Relaxed surfaces of CaSi2O5 (P-1)

Miller indices refer to the conventional cell with roughly a = 6.5 Å, b = 7.2 Å, c = 7.5 Å, alpha = 69.6°, beta = 81.4°, gamma = 84.8°. A slab's termination, or an adsorbate's site, needn't be the most stable one. Unless it was free, the lattice is the bulk crystal's, which may come from another functional.

A (211) slab (24 Ca, 120 O and 48 Si atoms), relaxed in r2SCAN+rVV10 with the first 64 atoms held:
192
Lattice="8.4179 0 0 -0.2343 12.911 0 0 0 32.6184" pbc="T T F"
O -0.024 11.505 13.512
O 0.194 4.947 13.595
O 1.275 8.149 13.735
O 1.531 1.858 13.946
O 6.357 9.712 13.966
O 3.199 6.314 14.24
O 6.643 3.216 14.273
O 3.12 12.832 14.376
Si 4.73 9.207 14.461
Ca 2.253 4.076 14.57
Si 7.39 10.805 14.596
O 5.557 1.174 14.746
Ca 7.892 1.153 14.735
Si 7.6 4.451 14.748
O 5.359 7.662 14.697
Si 4.932 5.972 14.809
Si 4.815 12.427 14.809
O 4.504 4.282 14.92
Si 2.264 7.493 14.87
Ca 1.971 10.791 14.883
O 4.306 10.77 14.871
Si 2.474 1.139 15.021
Ca 7.611 7.868 15.047
Si 5.134 2.737 15.156
O 6.509 12.022 15.241
O 3.22 8.727 15.345
O 6.664 5.63 15.377
O 3.506 2.232 15.652
O -0.085 10.085 15.672
O 0.171 3.795 15.882
O 1.252 6.996 16.023
O 1.47 0.439 16.106
O 4.447 6.244 16.513
O 4.43 12.597 16.596
O 5.746 2.887 16.736
O 5.767 9.508 16.947
O 2.41 4.451 16.967
O 7.67 1.052 17.241
O 2.462 10.866 17.273
O 7.591 7.571 17.377
Si 0.782 3.946 17.462
Si 3.442 5.544 17.597
Ca 6.489 11.726 17.571
O 1.412 2.401 17.698
O 1.376 8.824 17.747
Ca 3.711 8.803 17.736
Si 3.418 12.101 17.749
Si 0.985 0.711 17.81
Si 0.867 7.166 17.81
Si 6.735 2.232 17.871
O 0.359 5.509 17.872
Ca 6.442 5.529 17.884
O 0.323 11.932 17.921
Ca 3.664 2.607 18.048
Si 6.71 8.788 18.022
O 2.562 6.761 18.242
Si 0.952 10.387 18.157
O 7.691 3.466 18.346
O 2.717 0.369 18.378
O 4.386 4.824 18.673
O 7.743 9.882 18.653
O 4.407 11.445 18.883
O 5.722 1.735 19.024
O 5.706 8.089 19.106
O 8.349 2.785 7.797
O 1.283 6.014 7.939
O -0.091 9.208 7.916
O 1.148 12.406 7.924
O 6.52 0.689 8.304
O 3.077 3.901 8.405
O 6.489 7.138 8.432
Ca 1.957 1.756 8.489
O 2.952 10.322 8.461
Ca 7.689 5.028 8.602
O 5.268 5.113 8.636
Ca 7.557 11.484 8.612
O 5.123 11.552 8.617
O 4.352 1.868 8.661
Ca 1.855 8.206 8.679
O 4.27 8.302 8.702
Si 7.387 1.996 8.779
Si 2.196 5.188 8.95
Si 7.365 8.441 8.917
Si 2.069 11.626 8.966
Si 5.015 0.285 9.082
Si 4.655 3.537 9.061
Si 4.95 6.746 9.133
Si 4.542 9.985 9.069
O 6.344 3.095 9.434
O 6.244 9.573 9.392
O 3.149 12.741 9.534
O 3.295 6.272 9.571
O 8.38 1.341 9.924
O 1.149 4.598 10.072
O 1.069 11.059 10.14
O 8.273 7.899 10.172
O 5.499 0.466 10.696
O 4.271 3.772 10.67
O 4.188 10.19 10.707
O 5.421 6.959 10.784
O 2.21 2.044 10.971
O 2.195 8.483 11.196
O 7.209 11.607 11.21
O 7.344 5.155 11.269
Si 0.561 1.547 11.474
Si 3.186 3.113 11.711
Ca 6.258 9.467 11.701
O 1.192 0.032 11.786
Si 0.634 4.772 11.775
O 1.11 6.411 11.796
Si 3.097 9.675 11.807
Si 0.511 11.266 11.817
O 0.132 3.115 11.861
Ca 6.224 3.11 11.935
Si 6.449 6.328 11.934
Ca 3.348 6.476 11.93
Si 0.563 8.004 11.862
Si 6.264 12.764 11.852
Ca 3.44 0.174 12.016
O 0.07 9.618 11.973
O 2.327 4.358 12.301
O 7.432 1.088 12.353
O 2.24 10.892 12.427
O 7.367 7.514 12.543
O 4.132 2.381 12.769
O 4.127 8.985 12.883
O 5.416 5.721 13.043
O 5.24 12.245 12.997
O 0.5 0.961 19.576
O 0.442 7.348 19.622
O 1.555 10.608 19.735
O 1.785 4.302 19.85
O 6.733 12.08 20.076
O 3.442 8.702 20.191
O 3.59 2.325 20.318
O 6.902 5.595 20.265
Ca 2.476 6.509 20.602
O 5.612 9.976 20.645
Ca 2.568 0.206 20.689
Si 7.885 0.355 20.684
Ca 8.11 3.572 20.683
O 4.807 0.272 20.822
Si 5.282 1.911 20.843
O 5.784 3.568 20.757
O 4.724 6.651 20.833
Si 7.836 6.829 20.766
Si 5.171 8.327 20.801
Si 2.585 9.919 20.811
Si 5.119 11.589 20.756
Si 2.73 3.57 20.907
Ca 7.842 10.127 20.917
Si 5.356 5.135 21.144
O 6.991 1.527 21.35
O 6.891 7.987 21.409
O 3.487 11.111 21.423
O 3.707 4.639 21.647
O 0.261 12.635 21.834
O 1.645 2.911 21.948
O 0.418 6.217 21.922
O 1.494 9.403 21.911
O 5.827 11.695 22.446
O 4.768 2.085 22.546
O 4.613 8.535 22.479
O 5.954 5.342 22.695
O 2.621 0.411 23.047
O 2.533 6.853 23.084
O 7.99 3.588 23.184
O 7.856 10.02 23.226
Si 0.901 6.397 23.536
Si 1.14 9.609 23.549
Si 0.732 12.848 23.485
Si 1.261 3.145 23.558
Si 3.72 1.495 23.669
Si 3.613 7.967 23.652
Si 6.735 11.153 23.701
Si 6.947 4.687 23.84
O 1.412 11.291 23.917
Ca 3.827 11.388 23.94
O 0.649 1.57 23.983
Ca 6.645 1.654 24.017
O 1.564 4.815 23.958
O 0.559 8.042 24.001
Ca 6.543 8.109 24.007
Ca 3.959 4.927 24.13
O 2.839 2.781 24.213
O 2.73 9.272 24.157
O 7.611 12.456 24.186
O 7.815 5.993 24.314
O 4.634 0.669 24.679
O 4.534 7.188 24.695
O 5.773 10.386 24.702
O 5.985 3.898 24.822

A (001) slab (8 Ca, 40 O and 16 Si atoms), relaxed in r2SCAN+rVV10 with the first 33 atoms held:
64
Lattice="6.4662 0 0 0.6654 7.1988 0 0 0 30.6481" pbc="T T F"
Si 1.042 2.548 11.821
O 5.804 1.874 11.927
Si 4.962 0.554 12.311
O 0.465 4.118 12.283
O 6.568 6.437 12.537
O 4.443 4.874 12.692
Ca 2.37 6.9 13.311
Si 5.992 4.944 13.39
O 1.369 2.065 13.518
O 3.984 0.731 13.605
Ca 3.422 3.075 14.054
O 5.791 3.494 14.394
O 1.99 4.963 14.517
Si 0.361 2.296 14.784
O 5.668 5.856 14.769
O 6.124 0.847 15.066
Si 4.463 0.223 15.324
O 3.468 6.798 15.582
O 3.923 1.789 15.879
Si 2.765 5.349 15.864
O 1.135 2.682 16.131
O 3.8 4.151 16.254
Ca 6.17 4.57 16.594
O 5.607 6.914 17.043
O 1.756 5.58 17.13
Ca 0.755 0.745 17.337
Si 3.6 2.701 17.258
O 5.149 2.771 17.956
O 3.024 1.208 18.111
Si 4.629 7.091 18.337
O 2.661 3.527 18.365
O 3.788 5.771 18.721
Si 2.084 5.097 18.827
O 2.388 3.11 8.009
O 6.391 1.699 8.081
Si 1.309 2.171 8.685
Ca 4.4 2.43 8.657
O 2.328 0.76 9.025
O 0.908 2.923 10.148
O 4.74 4.233 10.066
Ca 6.815 5.12 10.284
Si 2.546 0.111 10.468
O 2.728 5.746 10.818
O 4.114 0.178 10.918
Si 3.715 4.421 11.263
O 1.623 0.925 11.475
O 2.788 3.193 11.751
O 6.835 4.52 18.86
Si 6.109 3.123 19.212
O 0.653 1.921 19.397
O 1.512 6.652 19.455
O 4.766 0.265 19.732
Ca 2.691 2.256 20.239
O 2.379 4.552 20.53
Si 6.818 7.083 20.508
O 5.172 3.168 20.568
O 6.555 5.703 21.427
O 6.268 0.962 21.726
Si 1.421 4.797 21.865
Si 5.879 2.521 21.989
O 0.871 3.268 22.128
Ca 4.323 4.986 22.167
O 2.353 5.438 22.943
O 4.782 2.969 23.01

A (121) slab (16 Ca, 80 O and 32 Si atoms), relaxed in r2SCAN+rVV10:
128
Lattice="9.2202 0 0 0.0135 10.8416 0 0 0 29.0991" pbc="T T F"
O 3.551 1.68 7.255
O 0.729 3.441 7.748
O 0.814 8.852 7.767
Ca 2.109 0.029 7.894
Si 4.428 2.221 8.427
Ca 1.741 5.335 8.394
O 6.029 1.964 8.482
O 4.126 3.788 8.964
O 3.625 9.674 9.12
Si 0.347 2.955 9.197
Si 0.249 8.479 9.174
O 3.607 6.331 9.264
O 7.824 8.043 9.26
O 1.006 1.455 9.632
O 7.982 2.809 9.59
O 6.131 5.567 9.571
O 3.88 1.376 9.788
Si 6.9 1.487 9.833
Si 4.514 5.156 9.816
O 0.978 7.182 9.935
O 6.042 10.777 9.886
Si 7.072 6.822 10.047
Si 4.42 10.689 10.041
O 1.01 4.085 10.203
O 0.709 9.69 10.21
O 8.127 0.616 10.63
Ca 3.117 8.065 10.684
O 8.262 6.037 10.793
Si 0.54 0.345 10.927
Ca 2.683 2.792 11.095
O 6.098 7.593 11.126
O 6.11 2.199 11.166
O 4.189 4.782 11.392
Ca 7.573 4.021 11.499
Si 0.54 6.444 11.51
O 4.202 10.227 11.602
O 1.999 0.66 11.71
Ca 7.032 9.744 11.697
O 2.138 6.24 11.818
O 0.078 7.837 12.37
O 9.2 2.721 12.504
O 9.145 10.45 12.547
Si 5.638 1.871 12.682
Si 5.789 7.149 12.712
O 0.044 5.335 12.803
O 4.183 7.027 12.781
Si 3.145 0.029 12.884
O 4.037 1.7 12.861
Si 3.276 5.49 12.871
O 2.289 4.004 13.026
O 2.284 9.268 12.965
O 6.487 5.721 13.063
Si 0.673 9.15 13.187
O 6.401 0.548 13.263
Si 0.677 3.921 13.301
O 6.332 3.127 13.47
O 6.452 8.353 13.521
O 4.386 4.749 13.963
O 4.327 10.275 14.062
O 2.106 0.673 14.211
Ca 8.591 1.314 14.177
Si 6.002 4.554 14.335
O 2.361 6.208 14.373
Ca 8.275 6.858 14.38
Ca 3.561 8.231 14.72
O 0.255 8.881 14.726
Si 5.833 10.535 14.765
Ca 3.231 2.933 14.922
O 0.496 3.575 14.888
O 7.508 4.814 15.037
O 7.45 10.341 15.136
O 5.49 1.12 15.629
O 5.383 6.737 15.578
Si 1.925 0.327 15.798
O 5.421 3.7 15.836
Si 1.942 5.94 15.912
O 5.349 9.368 16.036
O 0.313 0.244 16.073
O 0.331 5.822 16.134
O 7.785 2.548 16.238
Si 8.677 4.218 16.215
Si 8.56 9.599 16.228
O 7.653 8.062 16.318
O 2.572 9.754 16.296
Si 6.184 2.377 16.417
Si 6.047 7.94 16.387
O 2.622 1.527 16.596
O 2.691 4.64 16.552
O 2.537 7.253 16.729
O 0.478 8.849 17.281
O 0.603 3.587 17.389
Ca 4.803 5.345 17.403
O 7.634 4.862 17.497
Ca 4.249 0.226 17.6
Si 2.076 8.645 17.589
O 7.647 10.307 17.707
O 5.712 2.049 17.934
Ca 9.139 1.456 18.004
O 5.738 7.497 17.973
Si 2.062 3.903 18.172
O 3.573 9.052 18.306
Ca 8.719 7.024 18.415
O 3.695 3.632 18.469
O 1.592 0.163 18.897
O 1.906 5.4 18.889
Si 7.415 4.4 19.058
Si 4.763 8.267 19.052
O 5.793 4.313 19.213
O 1.638 7.908 19.164
Si 4.922 2.761 19.266
O 7.942 2.872 19.311
Si 7.322 9.933 19.284
O 3.841 1.439 19.509
O 1.596 2.793 19.467
O 5.705 9.523 19.528
O 4.011 7.046 19.839
O 8.228 8.759 19.835
Si 2.255 1.293 19.902
Si 2.367 6.61 19.925
O 8.211 5.416 19.979
O 7.696 0.459 20.135
O 5.794 2.284 20.617
Si 7.394 2.027 20.672
Ca 0.875 9.754 20.706
Ca 0.493 4.219 21.205
O 1.801 6.238 21.332
O 1.873 0.806 21.351
O 8.271 2.568 21.844

A (1-10) slab (12 Ca, 60 O and 24 Si atoms), relaxed in r2SCAN+rVV10:
96
Lattice="7.5281 0 0 -3.4238 9.5373 0 0 0 30.3326" pbc="T T F"
O 5.466 4.731 7.508
Ca -0.375 6.147 8.697
Si 4.579 4.657 8.799
Ca 4.823 1.08 9.042
O 2.735 1.568 8.983
O 3.038 4.401 9.162
O 4.925 6.185 9.444
O 0.483 4.215 9.668
O 0.216 8.273 9.734
O 5.37 3.503 9.794
O 2.815 8.867 9.765
O -0.458 1.599 9.89
O 1.806 6.34 9.932
Si -0.61 3.18 10.273
Si 1.629 7.874 10.38
Si 2.589 1.668 10.54
Si 2.009 4.722 10.54
Si 7.389 0.085 10.773
Si 4.711 6.42 11.031
O 1.41 0.66 11.186
O 2.27 3.134 11.246
O 3.97 1.201 11.288
O 4.54 8.009 11.311
O 3.582 5.399 11.584
O -1.317 6.077 11.589
O -0.689 3.441 11.89
O 1.088 5.154 12.012
O 1.646 8.12 12.017
O 6.607 0.512 12.134
Ca -0.735 8.429 12.12
Ca 4.465 3.174 12.46
Si -0.454 5.106 12.673
Si 2.015 9.475 13.169
Ca 0.558 1.906 13.269
Ca 2.398 6.243 13.513
O -1.63 4.578 13.739
O -0.025 6.502 13.681
O 0.496 9.318 13.807
O 5.641 1.559 13.934
O 2.936 8.552 14.233
O -1.967 9.244 14.172
O 3.546 4.367 14.349
O 4.635 6.663 14.429
O 2.769 1.887 14.46
O 0.946 3.725 14.552
Si 4.446 8.219 14.796
Si 2.435 3.386 15.038
Si 2.947 0.255 15.166
Si 4.999 5.023 15.166
Si 0.035 6.66 15.295
Si 5.552 1.828 15.537
O 1.524 6.322 15.78
O 5.363 3.383 15.903
O -0.299 8.16 15.872
O -1.076 5.68 15.984
O -0.466 1.495 16.099
O 4.437 0.803 16.16
O 4.357 8.488 16.399
O 1.974 0.728 16.526
O 4.1 5.469 16.593
O 2.495 3.545 16.652
Ca 0.073 3.804 16.819
Ca 1.912 8.141 17.064
Si 0.456 0.572 17.164
Si 2.924 4.941 17.66
Ca -1.995 6.873 17.873
Ca 3.205 1.618 18.213
O 3.391 9.535 18.199
O 0.825 1.927 18.315
O 1.382 4.893 18.321
O 3.159 6.606 18.443
O 3.787 3.97 18.743
O -1.111 4.648 18.749
O 5.458 2.038 19.021
O -1.5 8.845 19.045
O 0.2 6.913 19.086
O 1.06 9.386 19.146
Si 5.288 3.626 19.301
Si 6.033 0.425 19.56
Si 0.462 5.325 19.793
Si -0.118 8.379 19.792
Si 0.841 2.173 19.953
Si 3.081 6.867 20.06
O 0.664 3.707 20.4
O 2.928 8.447 20.442
O 4.629 6.544 20.538
O -0.345 1.18 20.567
O 2.254 1.774 20.598
O 1.988 5.831 20.665
O 5.073 3.862 20.889
O -0.568 5.646 21.17
O -0.265 8.479 21.35
Ca -2.353 8.967 21.29
Si 5.419 5.39 21.533
Ca 2.845 3.9 21.635
O 4.533 5.315 22.824

A (311) slab (20 Ca, 100 O and 40 Si atoms), relaxed in r2SCAN+rVV10 with the first 63 atoms held:
160
Lattice="8.4179 0 0 3.7129 18.4182 0 0 0 26.4781" pbc="T T F"
O 4.547 15.114 11.301
Si 3.917 16.676 11.32
O 2.694 9.601 11.358
Si 9.869 14.919 11.444
O 9.075 7.757 11.513
O 5.852 12.998 11.641
O 5.189 3.83 11.717
Ca 6.798 15.26 11.679
Si 6.577 18.231 11.713
O 7.012 1.849 11.827
O 7.776 11.105 11.84
O 3.852 6.935 11.874
Ca 9.577 18.17 11.993
O 11.912 18.152 11.979
O 10.826 16.059 12.113
Si 0.289 1.379 12.187
O 1.883 5.117 12.261
O 0.797 3.024 12.396
Ca 3.132 3.006 12.381
O 1.984 0.909 12.548
O 4.933 10.071 12.534
O 8.857 14.241 12.5
Si 6.132 2.945 12.661
Ca 5.911 5.917 12.695
O 6.857 8.178 12.734
O 7.52 17.346 12.657
Si 2.84 6.258 12.931
O 3.634 13.419 12.861
O 10.015 11.576 13.017
Si 8.792 4.5 13.055
O 8.162 6.062 13.074
Si 8.59 7.748 13.239
O 9.017 9.434 13.404
Si 8.388 10.996 13.423
O 7.164 3.921 13.461
Si 5.922 9.239 13.547
O 5.128 2.078 13.617
O 1.904 7.318 13.744
Ca 2.851 9.58 13.783
Si 2.63 12.552 13.817
O 4.954 16.569 13.821
O 3.829 5.426 13.944
O 6.778 14.587 13.93
O 8.323 1.255 13.978
Ca 5.629 12.49 14.097
O 7.964 12.472 14.082
O 6.879 10.379 14.217
Si 8.473 14.117 14.291
O 10.067 17.855 14.365
Ca 11.316 15.744 14.485
O 8.981 15.763 14.499
O 0.986 4.391 14.638
O 4.91 8.561 14.604
O 10.167 13.647 14.652
Ca 1.963 0.237 14.799
O 2.91 2.498 14.837
O 3.573 11.666 14.761
Si 5.898 15.683 14.765
Si 7.311 0.578 15.035
O 8.105 7.739 14.965
O 6.068 5.896 15.12
O 4.215 0.383 15.177
Si 8.558 17.238 15.159
O 4.668 15.394 7.541
O 8.688 14.715 7.855
O 8.106 0.359 8.029
O 9.948 16.712 8.04
Ca 10.869 14.622 8.169
Ca 5.346 17.644 8.426
O 0.956 3.364 8.581
O 2.782 1.232 8.65
Si 5.467 14.658 8.669
Si 8.438 16.023 8.731
O 7.725 17.601 8.674
Si 10.827 17.819 8.799
O 7.91 6.557 8.924
O 5.99 4.449 9.048
O 4.951 2.368 9.135
O 6.705 15.432 9.241
Si 4.353 0.77 9.279
Ca 7.371 2.467 9.293
Si 1.849 2.36 9.417
O 4.63 13.512 9.372
O 6.03 0.3 9.642
O 9.182 9.568 9.622
O 3.843 5.453 9.697
Si 6.95 5.602 9.747
O 2.563 7.478 9.736
O 11.758 16.81 9.749
Si 4.57 3.91 9.791
Ca 1.371 5.402 9.752
O 7.815 12.651 9.817
Ca 7.154 8.628 10.098
O 4.686 8.697 10.117
O 2.98 3.315 10.199
Si 4.154 7.069 10.242
O 5.853 10.734 10.215
O 0.839 1.542 10.432
O 8.94 15.806 10.377
O 5.846 6.634 10.451
Si 10.078 8.614 10.529
Ca 9.724 11.619 10.564
O 10.81 13.866 10.596
O 7.786 4.711 10.797
Si 6.809 11.939 10.789
O 3.922 0.741 10.89
Si 4.367 10.181 10.925
O 3.678 11.737 10.868
O 5.575 17.274 10.875
Si 4.144 13.397 11.135
Si 4.611 2.061 15.399
Si 2 3.595 15.612
O 5.053 3.764 15.622
Si 4.397 5.328 15.554
O 4.833 14.757 15.582
O 6.896 16.648 15.603
O 9.397 10.79 15.659
O 6.388 1.63 15.89
Si 7.1 6.902 15.946
O 2.921 8.879 16.037
O 7.949 13.964 16.045
O 12.018 18.105 16.036
Ca 7.315 3.947 16.102
Si 4.607 8.443 16.236
O 2.881 4.768 16.287
O 5.797 12.199 16.29
O 4.068 6.803 16.355
Ca 1.6 6.93 16.41
O 0.982 2.76 16.578
O 6.193 8.03 16.741
Si 10.232 9.925 16.726
Ca 7.391 10.128 16.724
Si 4.202 11.605 16.693
O 9.164 17.131 16.719
O 4.923 10.059 16.781
O 8.015 5.972 16.854
O 11.168 15.23 16.874
O 4.103 1.95 17.086
Si 6.932 13.169 17.067
Ca 9.825 13.1 17.231
Si 4.438 14.732 17.203
O 2.059 0.077 17.352
O 2.771 11.078 17.423
O 3.828 13.145 17.356
O 9.272 8.97 17.553
Si 4.101 17.866 17.639
Si 10.107 16.183 17.704
O 6.011 14.306 17.822
O 4.777 16.318 17.786
O 7.827 12.165 17.904
Si 3.088 1.155 18.113
Ca 7.162 16.476 18.066
Si 0.593 2.413 18.179
Ca 6.104 1.128 18.303
O 8.439 0.888 18.382
O 7.675 3.228 18.402
O 11.023 17.332 18.39
O 9.111 15.265 18.513
O 2.1 2.29 18.828
O 4.062 0.26 19.012

A (010) slab (8 Ca, 40 O and 16 Si atoms), relaxed in r2SCAN+rVV10 with the first 33 atoms held:
64
Lattice="6.4662 0 0 -1.0418 7.4557 0 0 0 30.589" pbc="T T F"
Si 1.14 7.289 11.891
O 6.183 0.898 12.258
O 0.201 5.966 12.289
Si 5.409 2.297 12.356
O -0.049 3.565 12.571
O 4.386 5.126 12.936
Ca 2.004 2.717 13.337
O 2.382 0.281 13.596
O 4.373 2.253 13.615
Si -0.376 4.995 13.606
Ca 3.71 7.273 13.874
O 1.328 4.864 14.275
O -0.704 6.425 14.64
Si 1.347 0.238 14.855
O 5.513 4.024 14.923
O 0.572 1.636 14.954
Si 4.574 2.701 15.321
O 3.025 3.381 15.493
Si 2.169 4.774 15.648
O 4.25 1.094 15.706
O 3.147 6.051 15.924
O 2.05 0.008 16.314
Ca 5.427 5.423 16.791
Si 3.71 0.037 16.988
O 5.149 2.993 17.015
O 1.229 4.537 16.961
Ca 0.952 2.107 17.185
O 5.371 0.066 17.663
O 3.231 1.479 18.053
Si 4.21 2.755 18.329
O 2.129 6.436 18.27
O 3.354 4.148 18.483
Si 1.805 4.828 18.656
O 1.606 0.099 7.724
O 4.65 5.154 7.804
Ca 5.092 7.196 8.635
O 2.149 5.543 8.724
Si 3.567 4.706 8.841
Si 1.541 7.069 8.839
O 3.067 3.15 9.049
O 3.838 0.664 9.222
Si 3.463 2.01 10.144
O 0.609 6.913 10.2
O 4.314 5.299 10.25
Ca 0.332 4.573 10.513
O 4.801 2.605 10.85
O 2.471 1.459 11.331
O 2.355 4.11 11.482
Si 3.432 5.258 11.657
O 2.708 6.72 11.784
O 0.841 3.45 18.947
O -0.621 5.936 19.073
Si 4.875 7.199 19.212
O 0.53 1.051 19.596
O 4.985 2.676 19.771
Si 0.117 2.576 20.083
O 1.898 5.126 20.299
Ca 1.519 7.327 20.273
O 3.828 7.179 20.414
O 0.569 3.094 21.517
Ca 4.432 5.221 21.51
Si 1.307 4.627 21.805
O 0.127 5.673 22.055
O 2.646 4.523 22.628

A (201) slab (16 Ca, 80 O and 32 Si atoms), relaxed in r2SCAN+rVV10 with the first 59 atoms held:
128
Lattice="7.2295 0 0 -2.5578 14.8233 0 0 0 29.1789" pbc="T T F"
Ca 6.003 3.154 11.71
Si 5.474 6.31 11.944
O -0.877 7.746 12.01
O -0.215 5.362 12.078
Si 0.258 11.493 12.087
O 3.68 2.778 12.164
O 4.012 7.281 12.208
O 4.738 4.934 12.538
O 0.172 9.947 12.601
Si 3.542 1.248 12.721
O 3.233 10.835 12.828
Ca -1.22 14.078 12.947
O 1.407 7.729 12.971
Si 3.229 4.263 13.068
O 5.05 0.796 13.165
Ca 5.119 9.271 13.189
O 0.666 12.513 13.307
Si 2.915 7.277 13.415
O 3.728 13.401 13.534
O 1.719 3.591 13.597
O 2.445 1.244 13.927
O 2.778 5.747 13.972
Si 3.641 11.855 14.048
O 0.104 0.779 14.126
O 6.672 3.163 14.058
Si 0.983 2.215 14.192
Ca 0.454 5.371 14.426
O 3.37 8.311 14.549
Si 5.824 0.032 14.589
O 4.057 3.629 14.579
O 5.72 6.576 14.629
O 5.034 11.258 14.6
Ca 1.407 9.516 14.753
Si 0.878 12.672 14.987
Si 5.449 3.032 15.13
O 2.418 11.724 15.121
O 1.757 14.108 15.053
O -0.917 9.14 15.207
O -0.584 13.643 15.252
O 5.363 1.486 15.645
O 0.142 11.296 15.582
Si -1.054 7.61 15.764
O 1.195 2.374 15.871
Ca 3.972 5.617 15.99
O 4.041 14.091 16.014
Si -1.368 10.625 16.111
Ca 3.081 0.809 16.232
O 0.454 7.158 16.208
O 5.857 4.052 16.351
Si -1.681 13.639 16.458
O 1.689 4.94 16.577
O 4.352 9.953 16.64
O 5.078 7.606 16.97
O -1.819 12.109 17.015
Si 1.603 3.394 17.092
O 2.076 9.525 17.101
O 2.738 7.141 17.169
Si 3.616 8.577 17.235
Ca 3.088 11.733 17.469
O 4.448 5.723 8.072
O 2.108 3.222 8.3
O -0.475 4.442 8.315
Ca -0.615 7.04 8.546
O 4.957 8.543 8.647
Si 0.639 3.266 8.835
O 0.102 1.709 8.885
Si 5.223 4.721 9.014
O -1.5 11.152 9.065
O -2.019 13.831 9.345
O 5.268 0.198 9.533
Ca 3.413 1.754 9.49
O 4.859 3.369 9.736
Ca 3.383 7.122 9.704
Si 5.541 9.62 9.655
Si 6.853 0.413 9.752
Si -2.017 12.363 10.003
O 1.095 6.558 10.084
O -0.201 9.087 10.116
O 5.399 5.99 10.268
O 0.634 3.744 10.429
O 3.692 12.039 10.501
O 4.49 9.783 10.918
Si 1.04 5.229 11.038
O 2.122 9.146 10.999
O 1.492 11.577 11.061
Si 2.962 10.617 11.173
O 7.137 0.523 11.332
O -1.076 12.207 11.427
Ca 2.469 13.871 11.448
O 3.058 0.252 11.559
Si 0.589 8.551 11.581
O 2.487 5.032 11.661
O -0.521 9.92 17.544
O -1.251 14.776 17.494
O 2.962 2.733 17.73
Si 1.248 6.418 17.664
Ca 6.504 0.885 17.784
O 1.939 14.433 17.847
Si 6.148 4.194 18.002
O 0.362 3.234 18.12
O -0.258 5.652 18.194
Si 0.835 9.426 18.196
O 4.645 5.098 18.315
O 5.38 2.787 18.69
O 0.786 7.85 18.72
O 3.813 8.762 18.886
O 2.084 5.712 19.077
Si 3.83 2.54 19.159
Ca 5.759 7.405 19.283
Si 1.389 14.327 19.365
O 1.31 10.315 19.489
Si 3.572 5.238 19.553
O 3.8 11.45 19.632
O 0.207 13.368 19.726
O 3.656 1.099 19.802
Si 4.281 9.898 19.987
O 3.395 3.726 20.162
O 2.775 13.865 20.208
O -1.429 9.713 20.283
O 4.114 6.335 20.577
Ca 2.123 7.412 20.791
Ca -0.757 11.911 20.919
Si 3.288 12.509 20.93
Si 1.737 10.139 21.109
O 3.254 9.466 21.185
O 1.936 11.703 21.546
O 0.852 9.048 21.788
O 4.564 12.583 21.823

A (011) slab (8 Ca, 40 O and 16 Si atoms), relaxed in r2SCAN+rVV10 with the first 34 atoms held:
64
Lattice="6.4662 0 0 -0.3764 8.4095 0 0 0 29.7904" pbc="T T F"
Si 4.752 3.757 11.896
Si 1.331 7.962 11.896
O -0.054 4.317 12.274
O 3.411 0.013 12.399
O 5.231 2.044 12.424
O 1.658 6.28 12.432
Si 4.253 1.064 13.287
Si 0.65 5.354 13.325
Ca 1.044 2.369 13.444
O 1.13 0.035 13.459
O 4.212 4.161 13.508
Ca 3.711 6.392 13.569
O 6.08 6.341 14.107
O 5.108 0.113 14.316
O 3.313 1.98 14.258
O 1.424 4.444 14.391
Si -0.185 7.979 14.76
Si 3.889 3.516 15.03
O 2.279 7.051 15.399
O 0.767 1.106 15.532
O 5.438 2.973 15.475
O 4.089 5.154 15.683
Ca -0.007 5.103 16.221
Ca 3.036 0.717 16.346
O 2.95 3.05 16.331
O 5.957 7.334 16.282
Si 6.293 2.022 16.504
Si 3.054 6.141 16.465
O 5.315 1.041 17.366
O 0.669 3.072 17.391
O 2.045 5.215 17.358
O 3.757 7.178 17.517
Si 2.373 3.533 17.894
Si 5.417 7.738 17.894
O 2.54 6.993 7.925
Ca 1.683 5.221 9.052
O 3.383 1.125 9.236
Si 2.91 7.864 9.162
O 1.356 2.933 9.392
O 6.131 5.546 9.436
O 4.452 7.584 9.677
Ca 5.925 1.15 10.184
Si 2.47 2.128 10.167
O 1.876 7.471 10.34
Si 5.354 6.433 10.457
O 3.673 3.072 10.842
O 1.574 1.308 11.323
O 4.4 5.411 11.365
O -0.338 7.589 11.388
O 4.041 3.906 18.403
O 5.769 6.085 18.425
O 2.505 1.778 18.467
O 0.407 0.014 18.948
Si 4.816 5.062 19.334
O 1.828 4.025 19.45
Si 1.609 0.958 19.624
Ca 4.621 1.936 19.606
O 5.717 3.912 20.113
O 2.724 0.153 20.398
O 4.039 5.95 20.354
O 0.696 1.96 20.554
Si 0.793 3.631 20.628
Ca 2.02 6.275 20.738
O 1.163 4.503 21.865
